Relaxed point defects in SrPdTeO6 (P312)

Each is one defect in a periodic cell, named by the atoms that it adds and removes. Nearby atoms may have rearranged, and its site needn't be the most stable one. Unless it was free, the lattice is the bulk crystal's, which may come from another functional.

Te in place of one Sr atom (O48Pd8Sr7Te9, charge -1, atomic moments summing to 0.9 μB), loosely relaxed in r2SCAN:
72
Lattice="-5.1928 -8.9942 0 -10.3856 0 0 0 0 -10.8492" pbc="T T T"
Sr -7.685 -4.512 -10.842
O -9.449 -1.628 -9.424
O -7.122 -8.987 -9.273
O -14.549 -7.365 -9.273
O -9.673 -4.436 -9.279
O -11.984 -2.863 -9.277
O -12.233 -8.885 -9.226
O -9.381 -7.372 -9.235
O -6.868 -6.214 -9.225
O -12.046 -6.13 -9.234
O -4.559 -4.473 -9.227
O -6.753 -2.835 -9.221
O -4.27 -1.729 -9.208
Te -12.959 -7.456 -8.163
Te -7.782 -7.537 -8.16
Pd -10.357 -5.977 -8.164
Pd -5.196 -6.032 -8.154
Te -10.364 -2.974 -8.234
Pd -2.591 -1.524 -8.163
Pd -7.755 -1.438 -8.169
Te -5.192 -3.024 -8.099
O -8.458 -8.978 -7.058
O -13.629 -8.901 -7.067
O -6.185 -7.404 -7.07
O -11.376 -7.301 -7.053
O -13.899 -6.164 -7.07
O -8.688 -6.214 -7.068
O -5.871 -4.503 -7.051
O -11.014 -4.409 -7.098
O -3.556 -2.916 -7.074
O -8.807 -2.808 -7.125
O -11.266 -1.663 -7.136
O -6.063 -1.758 -6.971
Sr -7.819 -4.481 -5.457
Sr -12.919 -4.469 -5.416
Sr -10.372 -0.044 -5.43
Sr -5.247 -0.009 -5.403
O -6.701 -2.975 -3.9
O -4.309 -1.776 -3.946
O -7.097 -8.881 -3.787
O -9.405 -7.337 -3.783
O -12.092 -6.21 -3.77
O -6.874 -6.15 -3.779
O -9.755 -4.496 -3.786
O -4.428 -4.518 -3.782
O -12.378 -8.943 -3.702
O -14.609 -7.427 -3.734
O -11.937 -2.834 -3.708
O -9.504 -1.719 -3.736
Te -5.165 -3.016 -2.789
Te -13.015 -7.493 -2.667
Te -7.796 -7.457 -2.703
Pd -10.42 -6.014 -2.678
Pd -5.187 -6.004 -2.7
Te -10.368 -3.046 -2.666
Pd -7.815 -1.604 -2.676
Pd -2.604 -1.416 -2.694
O -6.099 -1.752 -1.655
O -8.484 -8.871 -1.614
O -11.44 -7.382 -1.567
O -6.181 -7.367 -1.587
O -13.909 -6.162 -1.615
O -8.724 -6.151 -1.62
O -5.817 -4.458 -1.641
O -11.114 -4.446 -1.583
O -8.789 -3.005 -1.606
O -3.613 -2.806 -1.64
O -11.12 -1.556 -1.387
O -13.856 -8.921 -1.346
Te -10.261 -0.207 -0.247
Sr -2.684 -4.466 -0.005
Sr -5.168 -0.091 -0.011

Te in place of one Sr atom (O48Pd8Sr7Te9, charge +1, atomic moments summing to 0.9 μB), loosely relaxed in r2SCAN:
72
Lattice="-5.1928 -8.9942 0 -10.3856 0 0 0 0 -10.8492" pbc="T T T"
Te -5.236 -8.986 -10.418
O -6.861 -8.918 -9.385
O -14.673 -7.523 -9.312
O -9.711 -4.427 -9.251
O -9.582 -1.499 -9.339
O -12.264 -8.932 -9.211
O -9.341 -7.363 -9.247
O -12.074 -6.213 -9.247
O -6.898 -6.151 -9.212
O -4.546 -4.478 -9.247
O -11.971 -2.905 -9.242
O -6.792 -2.842 -9.232
O -4.263 -1.725 -9.24
Pd -10.38 -5.992 -8.157
Pd -5.221 -6.016 -8.18
Te -5.197 -3.014 -8.155
Pd -2.575 -1.551 -8.171
Pd -7.783 -1.465 -8.164
Te -12.932 -7.509 -8.121
Te -7.802 -7.442 -8.111
Te -10.416 -3.029 -8.14
O -13.664 -8.928 -7.066
O -8.417 -8.932 -7.124
O -6.189 -7.378 -7.082
O -13.912 -6.201 -7.132
O -11.071 -4.478 -7.059
O -5.849 -4.519 -7.079
O -8.814 -2.844 -7.127
O -11.285 -1.692 -7.085
O -11.357 -7.343 -7.044
O -8.722 -6.15 -7.043
O -3.665 -2.858 -7.013
O -6.142 -1.765 -7.022
Sr -7.792 -4.462 -5.37
Sr -2.609 -4.49 -5.371
Sr -10.392 -0.014 -5.359
Sr -5.166 -0.025 -5.382
O -12.321 -8.952 -3.771
O -7.112 -8.94 -3.751
O -14.581 -7.363 -3.759
O -9.372 -7.344 -3.778
O -12.068 -6.198 -3.784
O -6.858 -6.194 -3.764
O -4.542 -4.464 -3.79
O -9.728 -4.421 -3.778
O -6.782 -2.83 -3.786
O -4.241 -1.702 -3.785
O -11.974 -2.827 -3.744
O -9.47 -1.672 -3.747
Te -12.985 -7.501 -2.675
Te -7.786 -7.489 -2.668
Pd -10.389 -5.984 -2.701
Pd -5.188 -6.003 -2.671
Te -10.384 -2.977 -2.656
Te -5.188 -2.999 -2.703
Pd -7.793 -1.49 -2.669
Pd -2.593 -1.478 -2.656
O -8.469 -8.935 -1.585
O -11.382 -7.339 -1.609
O -13.898 -6.181 -1.601
O -8.718 -6.175 -1.607
O -11.047 -4.445 -1.594
O -5.844 -4.447 -1.605
O -8.785 -2.848 -1.587
O -3.606 -2.842 -1.605
O -6.111 -1.7 -1.611
O -13.645 -8.949 -1.548
O -6.191 -7.347 -1.543
O -11.31 -1.661 -1.525
Sr -7.767 -4.487 -0.043
Sr -2.609 -4.488 -0.042
Sr -5.202 -0.023 -0.034

Pd in place of one Te atom (O48Pd9Sr8Te7, charge -2), loosely relaxed in r2SCAN:
72
Lattice="-5.1928 -8.9942 0 -10.3856 0 0 0 0 -10.8492" pbc="T T T"
Sr -15.542 -8.965 -10.773
Sr -10.436 -8.978 -10.771
Sr -12.972 -4.547 -10.772
Sr -7.79 -4.501 -10.795
O -7.126 -8.952 -9.226
O -9.378 -7.36 -9.23
O -4.259 -7.371 -9.232
O -6.877 -6.21 -9.242
O -12.039 -6.132 -9.241
O -9.731 -4.43 -9.246
O -4.516 -4.447 -9.226
O -6.763 -2.857 -9.242
O -11.98 -2.842 -9.23
O -9.474 -1.689 -9.224
O -4.262 -1.697 -9.231
O -7.078 -0.008 -9.236
Pd -12.983 -7.499 -8.14
Te -7.79 -7.487 -8.137
Pd -10.417 -6.016 -8.143
Pd -5.161 -6.017 -8.137
Te -10.382 -3.004 -8.138
Te -5.199 -3.003 -8.139
Pd -7.79 -1.467 -8.137
Pd -2.597 -1.499 -8.138
O -11.068 -4.448 -7.054
O -3.599 -2.845 -7.051
O -8.451 -8.953 -7.048
O -11.322 -7.369 -7.05
O -6.2 -7.358 -7.046
O -8.704 -6.211 -7.032
O -13.921 -6.128 -7.043
O -5.844 -4.432 -7.031
O -8.82 -2.856 -7.032
O -11.319 -1.699 -7.046
O -6.105 -1.69 -7.05
O -8.501 -0.005 -7.04
Sr -15.53 -8.982 -5.506
Sr -10.425 -8.961 -5.505
Sr -12.994 -4.547 -5.504
Sr -7.787 -4.501 -5.483
O -12.313 -8.951 -3.797
O -7.11 -8.951 -3.799
O -14.579 -7.355 -3.796
O -9.385 -7.357 -3.799
O -12.059 -6.19 -3.799
O -6.873 -6.186 -3.798
O -9.708 -4.452 -3.799
O -4.524 -4.453 -3.801
O -11.986 -2.868 -3.799
O -6.79 -2.864 -3.796
O -9.463 -1.693 -3.802
O -4.276 -1.684 -3.799
Te -12.983 -7.497 -2.715
Te -7.79 -7.504 -2.713
Pd -10.383 -5.996 -2.714
Pd -5.197 -5.997 -2.714
Te -10.391 -2.997 -2.715
Te -5.189 -2.997 -2.714
Pd -7.789 -1.504 -2.713
Pd -2.597 -1.502 -2.714
O -13.652 -8.951 -1.63
O -8.468 -8.952 -1.627
O -11.388 -7.353 -1.633
O -6.195 -7.355 -1.628
O -13.904 -6.187 -1.631
O -8.706 -6.185 -1.63
O -11.056 -4.453 -1.626
O -5.87 -4.451 -1.629
O -8.791 -2.862 -1.631
O -3.594 -2.867 -1.63
O -11.302 -1.684 -1.63
O -6.113 -1.691 -1.626

Pd in place of one Te atom (O48Pd9Sr8Te7, atomic moments summing to 1.8 μB), loosely relaxed in r2SCAN:
72
Lattice="-5.1928 -8.9942 0 -10.3856 0 0 0 0 -10.8492" pbc="T T T"
Sr -7.79 -4.501 -10.847
O -12.327 -8.988 -9.228
O -7.113 -8.952 -9.218
O -14.604 -7.329 -9.223
O -9.379 -7.346 -9.236
O -12.024 -6.185 -9.23
O -6.859 -6.202 -9.231
O -9.731 -4.451 -9.23
O -4.532 -4.453 -9.235
O -11.986 -2.859 -9.218
O -6.78 -2.845 -9.228
O -9.458 -1.704 -9.235
O -4.273 -1.686 -9.219
Pd -12.982 -7.501 -8.139
Te -7.789 -7.492 -8.139
Pd -10.403 -6.008 -8.141
Pd -5.178 -6.007 -8.137
Te -10.386 -3.002 -8.138
Te -5.195 -3.002 -8.138
Pd -7.79 -1.483 -8.137
Pd -2.598 -1.5 -8.138
O -8.466 -8.951 -7.058
O -11.362 -7.328 -7.053
O -3.593 -2.858 -7.059
O -11.306 -1.686 -7.058
O -13.638 -8.987 -7.047
O -6.201 -7.345 -7.041
O -13.938 -6.182 -7.05
O -8.72 -6.202 -7.047
O -11.047 -4.454 -7.042
O -5.846 -4.451 -7.044
O -8.801 -2.845 -7.048
O -6.12 -1.702 -7.041
Sr -15.57 -8.989 -5.426
Sr -10.397 -8.991 -5.428
Sr -12.986 -4.513 -5.428
Sr -7.788 -4.501 -5.431
O -12.318 -8.951 -3.803
O -7.12 -8.952 -3.801
O -14.577 -7.35 -3.8
O -9.384 -7.352 -3.801
O -12.057 -6.193 -3.803
O -6.866 -6.191 -3.802
O -9.717 -4.453 -3.802
O -4.527 -4.454 -3.802
O -11.982 -2.858 -3.801
O -6.788 -2.856 -3.8
O -9.462 -1.694 -3.802
O -4.27 -1.693 -3.803
Te -12.983 -7.496 -2.715
Te -7.79 -7.498 -2.714
Pd -10.385 -5.996 -2.714
Pd -5.195 -5.997 -2.713
Te -10.388 -2.999 -2.715
Te -5.193 -2.999 -2.714
Pd -7.79 -1.502 -2.714
Pd -2.597 -1.502 -2.714
O -13.646 -8.95 -1.625
O -8.459 -8.952 -1.627
O -6.196 -7.351 -1.627
O -11.389 -7.349 -1.629
O -13.906 -6.191 -1.627
O -8.712 -6.189 -1.628
O -11.052 -4.453 -1.625
O -5.861 -4.453 -1.626
O -8.792 -2.854 -1.629
O -3.598 -2.856 -1.628
O -11.308 -1.691 -1.627
O -6.116 -1.692 -1.627
Sr -15.568 -8.989 0.001
Sr -10.397 -8.989 -0.002
Sr -12.982 -4.512 0

Pd in place of one Te atom (O48Pd9Sr8Te7, charge +2), loosely relaxed in r2SCAN:
72
Lattice="-5.1928 -8.9942 0 -10.3856 0 0 0 0 -10.8492" pbc="T T T"
Sr -7.799 -4.498 -10.847
O -7.113 -8.946 -9.202
O -14.61 -7.332 -9.192
O -9.366 -7.319 -9.229
O -12.012 -6.213 -9.216
O -6.839 -6.19 -9.214
O -9.749 -4.453 -9.216
O -4.538 -4.448 -9.224
O -11.992 -2.846 -9.201
O -6.784 -2.835 -9.212
O -9.446 -1.718 -9.228
O -4.273 -1.673 -9.197
O -7.157 -0.002 -9.21
Pd -12.981 -7.498 -8.128
Te -7.787 -7.477 -8.126
Pd -10.406 -6.002 -8.127
Pd -5.169 -5.999 -8.125
Te -10.388 -2.997 -8.125
Te -5.192 -2.996 -8.125
Pd -7.791 -1.488 -8.125
Pd -2.596 -1.485 -8.124
O -11.344 -7.339 -7.065
O -13.604 -8.987 -7.04
O -8.463 -8.941 -7.048
O -6.202 -7.321 -7.028
O -13.943 -6.208 -7.037
O -8.733 -6.187 -7.041
O -11.036 -4.454 -7.026
O -5.826 -4.453 -7.032
O -8.799 -2.834 -7.037
O -3.588 -2.841 -7.049
O -11.306 -1.678 -7.05
O -6.136 -1.718 -7.023
Sr -5.182 -8.974 -5.397
Sr -7.78 -4.498 -5.404
Sr -2.601 -4.504 -5.393
Sr -5.201 -0.004 -5.398
O -12.328 -8.95 -3.793
O -7.131 -8.958 -3.789
O -14.575 -7.338 -3.785
O -9.383 -7.347 -3.787
O -12.05 -6.195 -3.793
O -6.856 -6.2 -3.792
O -9.719 -4.454 -3.792
O -4.534 -4.457 -3.785
O -11.978 -2.842 -3.79
O -6.782 -2.84 -3.789
O -9.457 -1.689 -3.787
O -4.253 -1.709 -3.793
Te -12.982 -7.491 -2.7
Te -7.791 -7.495 -2.701
Pd -10.384 -5.993 -2.705
Pd -5.197 -5.995 -2.698
Te -10.383 -2.997 -2.705
Te -5.195 -2.999 -2.697
Pd -7.788 -1.496 -2.701
Pd -2.596 -1.498 -2.701
O -13.633 -8.951 -1.61
O -8.451 -8.956 -1.612
O -11.389 -7.334 -1.617
O -6.196 -7.347 -1.617
O -13.917 -6.198 -1.609
O -8.72 -6.194 -1.615
O -11.043 -4.453 -1.617
O -5.858 -4.456 -1.61
O -8.794 -2.836 -1.612
O -3.598 -2.844 -1.612
O -11.323 -1.704 -1.609
O -6.119 -1.691 -1.615
Sr -10.399 -8.974 -0.002
Sr -12.978 -4.508 -0.009
Sr -10.373 -0.001 -0.004

Pd in place of one Te atom (O48Pd9Sr8Te7, charge -1, atomic moments summing to 0.9 μB), loosely relaxed in r2SCAN:
72
Lattice="-5.1928 -8.9942 0 -10.3856 0 0 0 0 -10.8492" pbc="T T T"
Sr -15.554 -8.982 -10.813
Sr -10.429 -8.99 -10.799
Sr -12.98 -4.528 -10.818
Sr -7.791 -4.497 -10.821
O -12.304 -8.98 -9.229
O -7.121 -8.953 -9.223
O -9.38 -7.353 -9.231
O -4.26 -7.366 -9.221
O -12.021 -6.178 -9.24
O -6.871 -6.204 -9.236
O -9.728 -4.44 -9.236
O -4.527 -4.449 -9.232
O -11.981 -2.859 -9.221
O -6.773 -2.845 -9.238
O -9.468 -1.69 -9.23
O -4.262 -1.698 -9.227
Pd -12.996 -7.469 -8.139
Te -7.791 -7.492 -8.139
Pd -10.41 -6.012 -8.135
Pd -5.175 -6.007 -8.14
Te -10.377 -3.001 -8.139
Te -5.201 -2.998 -8.138
Pd -7.791 -1.472 -8.141
Pd -2.594 -1.503 -8.138
O -8.451 -8.955 -7.051
O -11.329 -7.373 -7.062
O -3.595 -2.857 -7.058
O -11.31 -1.694 -7.051
O -13.641 -8.978 -7.044
O -6.202 -7.349 -7.045
O -8.714 -6.207 -7.04
O -3.558 -6.152 -7.039
O -11.056 -4.451 -7.047
O -5.852 -4.438 -7.039
O -8.809 -2.848 -7.037
O -6.11 -1.688 -7.049
Sr -15.541 -8.988 -5.472
Sr -10.41 -8.974 -5.472
Sr -12.983 -4.525 -5.458
Sr -7.79 -4.498 -5.456
O -12.314 -8.952 -3.8
O -7.113 -8.952 -3.8
O -14.577 -7.353 -3.799
O -9.384 -7.355 -3.799
O -12.057 -6.191 -3.8
O -6.87 -6.189 -3.8
O -9.713 -4.453 -3.799
O -4.525 -4.454 -3.803
O -11.983 -2.862 -3.799
O -6.789 -2.861 -3.799
O -9.463 -1.693 -3.803
O -4.273 -1.689 -3.801
Te -12.982 -7.497 -2.715
Te -7.79 -7.502 -2.713
Pd -10.383 -5.998 -2.713
Pd -5.197 -5.997 -2.714
Te -10.388 -2.998 -2.714
Te -5.191 -2.999 -2.715
Pd -7.79 -1.505 -2.715
Pd -2.597 -1.501 -2.714
O -13.649 -8.951 -1.629
O -8.466 -8.952 -1.626
O -11.388 -7.352 -1.629
O -6.196 -7.354 -1.627
O -13.905 -6.19 -1.629
O -8.708 -6.187 -1.627
O -11.054 -4.453 -1.625
O -5.865 -4.453 -1.627
O -8.791 -2.859 -1.63
O -3.596 -2.863 -1.63
O -11.305 -1.688 -1.628
O -6.115 -1.693 -1.627

Pd in place of one Te atom (O48Pd9Sr8Te7, charge +1, atomic moments summing to 0.9 μB), loosely relaxed in r2SCAN:
72
Lattice="-5.1928 -8.9942 0 -10.3856 0 0 0 0 -10.8492" pbc="T T T"
O -12.331 -8.987 -9.227
O -7.114 -8.953 -9.215
O -14.605 -7.339 -9.217
O -9.378 -7.339 -9.236
O -12.024 -6.188 -9.231
O -6.85 -6.199 -9.225
O -9.735 -4.458 -9.226
O -4.539 -4.453 -9.236
O -11.99 -2.86 -9.215
O -6.786 -2.836 -9.225
O -9.456 -1.707 -9.238
O -4.274 -1.684 -9.215
Pd -12.982 -7.499 -8.142
Te -7.789 -7.489 -8.138
Pd -10.407 -6.007 -8.141
Pd -5.173 -6.006 -8.138
Te -10.386 -3.002 -8.14
Te -5.197 -3 -8.137
Pd -7.793 -1.483 -8.139
Pd -2.598 -1.499 -8.138
O -13.631 -8.985 -7.05
O -8.467 -8.951 -7.061
O -11.36 -7.337 -7.064
O -13.935 -6.179 -7.057
O -8.729 -6.197 -7.052
O -3.591 -2.857 -7.061
O -8.798 -2.836 -7.051
O -11.306 -1.685 -7.061
O -6.199 -7.339 -7.042
O -11.041 -4.455 -7.041
O -5.845 -4.457 -7.05
O -6.126 -1.703 -7.041
Sr -5.2 -8.993 -5.395
Sr -7.787 -4.502 -5.411
Sr -2.595 -4.494 -5.394
Sr -5.188 -0.01 -5.395
O -12.321 -8.952 -3.803
O -7.128 -8.954 -3.803
O -14.575 -7.349 -3.801
O -9.383 -7.349 -3.8
O -12.054 -6.196 -3.806
O -6.862 -6.194 -3.803
O -9.719 -4.455 -3.803
O -4.53 -4.455 -3.803
O -11.978 -2.85 -3.802
O -6.786 -2.851 -3.801
O -9.459 -1.697 -3.801
O -4.264 -1.7 -3.802
Te -12.983 -7.496 -2.714
Te -7.79 -7.497 -2.714
Pd -10.385 -5.996 -2.714
Pd -5.194 -5.997 -2.713
Te -10.386 -3.002 -2.714
Te -5.194 -3.002 -2.713
Pd -7.789 -1.502 -2.713
Pd -2.596 -1.501 -2.713
O -13.642 -8.952 -1.623
O -8.451 -8.953 -1.624
O -11.389 -7.347 -1.628
O -6.196 -7.348 -1.628
O -13.908 -6.194 -1.625
O -8.716 -6.192 -1.627
O -11.049 -4.455 -1.623
O -5.858 -4.456 -1.623
O -8.793 -2.85 -1.627
O -3.601 -2.848 -1.626
O -11.313 -1.698 -1.625
O -6.119 -1.696 -1.626
Sr -10.38 -8.993 -0.032
Sr -7.791 -4.502 -0.016
Sr -2.603 -4.496 -0.034
Sr -0.004 -0.007 -0.031

One interstitial Pd atom (O48Pd9Sr8Te8, charge +4), loosely relaxed in r2SCAN:
73
Lattice="-5.1928 -8.9942 0 -10.3856 0 0 0 0 -10.8492" pbc="T T T"
Pd -12.98 -7.499 -10.836
Sr -7.79 -4.499 -10.83
Sr -2.599 -4.184 -10.829
Sr -4.917 -0.155 -10.829
Sr -0.275 -0.158 -10.829
O -12.253 -8.798 -9.318
O -14.463 -7.481 -9.329
O -9.397 -7.327 -9.253
O -12.221 -6.223 -9.326
O -6.877 -6.223 -9.259
O -4.541 -4.474 -9.261
O -9.743 -4.428 -9.258
O -6.753 -2.844 -9.26
O -9.435 -1.691 -9.263
O -7.214 -8.962 -9.213
O -11.945 -2.765 -9.214
O -4.213 -1.763 -9.213
Pd -10.384 -5.953 -8.208
Pd -5.229 -6.019 -8.213
Pd -7.753 -1.518 -8.215
Te -7.83 -7.496 -8.134
Te -10.366 -2.96 -8.138
Te -5.173 -3.032 -8.138
Pd -2.598 -1.498 -8.086
Te -12.98 -7.496 -7.973
O -11.348 -7.325 -7.061
O -6.22 -7.345 -7.082
O -13.945 -6.169 -7.06
O -8.778 -6.14 -7.093
O -5.87 -4.535 -7.097
O -11.039 -4.429 -7.083
O -8.713 -2.825 -7.105
O -6.108 -1.716 -7.081
O -8.458 -0.001 -7.061
O -8.479 -8.933 -7.025
O -3.601 -2.884 -7.032
O -11.281 -1.677 -7.029
Sr -7.79 -4.492 -5.406
Sr -2.6 -4.447 -5.407
Sr -5.148 -0.023 -5.407
Sr -0.044 -0.025 -5.407
O -7.097 -8.931 -3.785
O -4.23 -7.32 -3.759
O -12.015 -6.171 -3.76
O -11.979 -2.89 -3.78
O -4.296 -1.681 -3.787
O -7.128 -0.003 -3.76
O -9.358 -7.343 -3.732
O -6.803 -6.137 -3.716
O -9.701 -4.536 -3.707
O -4.548 -4.43 -3.734
O -6.866 -2.825 -3.71
O -9.472 -1.722 -3.734
Te -12.983 -7.495 -2.847
Te -7.75 -7.496 -2.675
Te -10.408 -3.035 -2.672
Te -5.213 -2.961 -2.675
Pd -2.596 -1.499 -2.728
Pd -10.351 -6.02 -2.597
Pd -5.194 -5.952 -2.602
Pd -7.827 -1.519 -2.601
O -8.368 -8.964 -1.603
O -6.183 -7.326 -1.556
O -3.632 -2.766 -1.602
O -11.366 -1.761 -1.601
O -6.143 -1.687 -1.555
O -13.713 -8.791 -1.497
O -11.497 -7.484 -1.496
O -13.737 -6.216 -1.494
O -8.706 -6.229 -1.546
O -11.036 -4.475 -1.545
O -5.832 -4.426 -1.549
O -8.827 -2.837 -1.549

One interstitial Pd atom (O48Pd9Sr8Te8, charge +2, atomic moments summing to 2 μB), loosely relaxed in r2SCAN:
73
Lattice="-5.1928 -8.9942 0 -10.3856 0 0 0 0 -10.8492" pbc="T T T"
Pd -12.979 -7.498 -10.83
Sr -7.788 -4.497 -10.83
Sr -2.604 -4.267 -10.831
Sr -4.988 -0.122 -10.83
Sr -0.203 -0.11 -10.83
O -7.194 -8.959 -9.214
O -12.255 -8.852 -9.202
O -14.521 -7.45 -9.2
O -9.409 -7.341 -9.216
O -12.172 -6.189 -9.2
O -6.864 -6.224 -9.237
O -4.53 -4.482 -9.218
O -9.741 -4.442 -9.233
O -11.952 -2.799 -9.209
O -6.764 -2.838 -9.233
O -4.228 -1.757 -9.214
O -9.439 -1.68 -9.223
Te -7.821 -7.496 -8.124
Pd -10.394 -5.967 -8.145
Pd -5.217 -6.024 -8.147
Te -10.366 -2.976 -8.125
Te -5.185 -3.028 -8.123
Pd -7.758 -1.504 -8.149
Pd -2.597 -1.504 -8.097
Te -12.984 -7.496 -7.951
O -6.221 -7.363 -7.051
O -8.738 -6.157 -7.064
O -5.883 -4.497 -7.065
O -8.745 -2.846 -7.069
O -6.097 -1.707 -7.05
O -13.629 -8.993 -6.983
O -8.473 -8.945 -7.027
O -11.364 -7.308 -6.984
O -13.955 -6.187 -6.982
O -11.042 -4.428 -7.045
O -3.601 -2.875 -7.028
O -11.292 -1.684 -7.029
Sr -7.796 -4.496 -5.408
Sr -2.593 -4.45 -5.406
Sr -5.153 -0.022 -5.407
Sr -0.041 -0.026 -5.406
O -12.337 -8.992 -3.828
O -7.107 -8.935 -3.787
O -9.361 -7.355 -3.763
O -14.602 -7.31 -3.827
O -12.011 -6.186 -3.83
O -9.706 -4.494 -3.75
O -4.527 -4.424 -3.764
O -11.982 -2.868 -3.784
O -6.83 -2.849 -3.75
O -9.478 -1.713 -3.768
O -4.284 -1.679 -3.787
O -6.838 -6.148 -3.75
Te -12.982 -7.494 -2.86
Te -7.761 -7.486 -2.689
Pd -10.368 -6.019 -2.665
Pd -5.182 -5.963 -2.666
Te -10.398 -3.024 -2.689
Te -5.21 -2.971 -2.691
Pd -7.819 -1.508 -2.668
Pd -2.597 -1.494 -2.716
O -13.706 -8.854 -1.612
O -8.384 -8.949 -1.599
O -11.442 -7.449 -1.612
O -6.173 -7.331 -1.596
O -13.791 -6.187 -1.611
O -8.715 -6.211 -1.58
O -11.056 -4.476 -1.593
O -5.829 -4.436 -1.577
O -8.815 -2.839 -1.582
O -3.63 -2.783 -1.6
O -11.344 -1.74 -1.605
O -6.139 -1.676 -1.594

One interstitial Pd atom (O48Pd9Sr8Te8), loosely relaxed in r2SCAN:
73
Lattice="-5.1928 -8.9942 0 -10.3856 0 0 0 0 -10.8492" pbc="T T T"
Pd -12.982 -7.483 -10.846
Sr -7.789 -4.499 -10.848
Sr -2.592 -4.337 -10.848
Sr -5.059 -0.082 -10.847
Sr -0.134 -0.082 -10.848
O -7.16 -8.952 -9.228
O -12.291 -8.893 -9.208
O -14.524 -7.402 -9.214
O -9.394 -7.349 -9.216
O -12.118 -6.205 -9.212
O -6.864 -6.212 -9.238
O -4.518 -4.468 -9.217
O -9.731 -4.441 -9.23
O -11.955 -2.818 -9.223
O -6.766 -2.85 -9.23
O -9.449 -1.681 -9.212
O -4.244 -1.731 -9.228
Te -7.803 -7.491 -8.13
Pd -10.391 -5.973 -8.129
Pd -5.209 -6.015 -8.131
Te -10.369 -2.986 -8.123
Te -5.185 -3.018 -8.128
Pd -7.761 -1.51 -8.125
Pd -2.594 -1.5 -8.125
Te -12.976 -7.499 -7.99
O -6.192 -7.387 -7.065
O -11.074 -4.435 -7.054
O -6.082 -1.682 -7.058
O -13.633 -8.977 -6.986
O -8.458 -8.953 -7.043
O -11.365 -7.329 -6.99
O -13.93 -6.188 -6.992
O -8.682 -6.19 -7.032
O -5.861 -4.435 -7.026
O -8.802 -2.872 -7.025
O -3.589 -2.856 -7.046
O -11.308 -1.685 -7.042
Sr -7.787 -4.506 -5.424
Sr -2.597 -4.459 -5.426
Sr -5.158 -0.024 -5.425
Sr -0.035 -0.022 -5.424
O -12.328 -8.972 -3.858
O -14.596 -7.329 -3.858
O -12.03 -6.187 -3.859
O -7.119 -8.955 -3.803
O -9.386 -7.392 -3.781
O -6.892 -6.194 -3.817
O -9.714 -4.434 -3.82
O -4.503 -4.434 -3.793
O -11.987 -2.859 -3.804
O -6.774 -2.869 -3.823
O -9.492 -1.681 -3.792
O -4.267 -1.687 -3.807
Te -12.986 -7.493 -2.856
Te -7.774 -7.493 -2.718
Pd -10.368 -6.018 -2.718
Pd -5.187 -5.973 -2.722
Te -10.39 -3.015 -2.723
Te -5.207 -2.985 -2.724
Pd -7.818 -1.502 -2.72
Pd -2.598 -1.503 -2.723
O -8.414 -8.954 -1.617
O -13.669 -8.883 -1.632
O -11.44 -7.395 -1.629
O -6.181 -7.348 -1.635
O -13.846 -6.193 -1.644
O -8.71 -6.211 -1.612
O -11.055 -4.468 -1.635
O -5.849 -4.441 -1.62
O -8.809 -2.846 -1.619
O -3.62 -2.822 -1.624
O -11.331 -1.73 -1.621
O -6.126 -1.68 -1.636

One interstitial Pd atom (O48Pd9Sr8Te8, charge -2), loosely relaxed in r2SCAN:
73
Lattice="-5.1928 -8.9942 0 -10.3856 0 0 0 0 -10.8492" pbc="T T T"
Pd -12.986 -7.51 -10.828
Sr -7.788 -4.508 -10.832
Sr -2.597 -4.315 -10.833
Sr -5.02 -0.086 -10.828
Sr -0.175 -0.086 -10.836
O -12.153 -6.212 -9.253
O -12.263 -8.863 -9.233
O -7.204 -8.942 -9.224
O -14.506 -7.435 -9.248
O -9.413 -7.337 -9.175
O -6.914 -6.212 -9.198
O -4.524 -4.486 -9.199
O -9.713 -4.392 -9.22
O -6.745 -2.874 -9.215
O -11.926 -2.783 -9.239
O -4.235 -1.767 -9.228
O -9.431 -1.657 -9.194
Te -7.832 -7.498 -8.082
Pd -5.238 -6.052 -8.114
Pd -10.394 -5.923 -8.106
Te -10.358 -2.954 -8.109
Te -5.175 -3.043 -8.101
Pd -7.723 -1.51 -8.115
Pd -2.597 -1.503 -8.118
Te -12.974 -7.489 -8
O -6.194 -7.449 -7.061
O -11.121 -4.39 -7.063
O -6.034 -1.656 -7.063
O -13.602 -8.966 -6.98
O -8.495 -8.977 -7.024
O -11.398 -7.288 -6.964
O -13.946 -6.21 -6.987
O -5.852 -4.388 -6.953
O -8.837 -2.87 -6.972
O -3.559 -2.884 -7.042
O -11.303 -1.645 -7.038
O -8.657 -6.246 -6.927
Sr -15.564 -8.992 -5.402
Sr -10.4 -8.989 -5.41
Sr -12.978 -4.509 -5.406
Sr -7.794 -4.502 -5.407
O -6.923 -6.247 -3.892
O -9.729 -4.379 -3.862
O -6.741 -2.868 -3.852
O -12.366 -8.964 -3.834
O -7.08 -8.977 -3.788
O -14.57 -7.292 -3.837
O -12.021 -6.214 -3.819
O -4.457 -4.39 -3.758
O -12.018 -2.88 -3.777
O -4.272 -1.648 -3.788
O -9.383 -7.454 -3.75
O -9.545 -1.651 -3.742
Te -12.99 -7.495 -2.803
Te -7.744 -7.495 -2.732
Pd -10.34 -6.056 -2.696
Pd -5.18 -5.921 -2.706
Te -10.407 -3.043 -2.709
Te -5.219 -2.954 -2.718
Pd -7.855 -1.515 -2.697
Pd -2.595 -1.501 -2.699
O -13.7 -8.87 -1.572
O -8.374 -8.942 -1.591
O -11.461 -7.44 -1.556
O -6.166 -7.336 -1.635
O -8.662 -6.213 -1.615
O -11.058 -4.488 -1.615
O -5.87 -4.389 -1.604
O -8.839 -2.876 -1.594
O -3.651 -2.785 -1.585
O -11.347 -1.77 -1.58
O -6.142 -1.654 -1.63
O -13.809 -6.215 -1.55
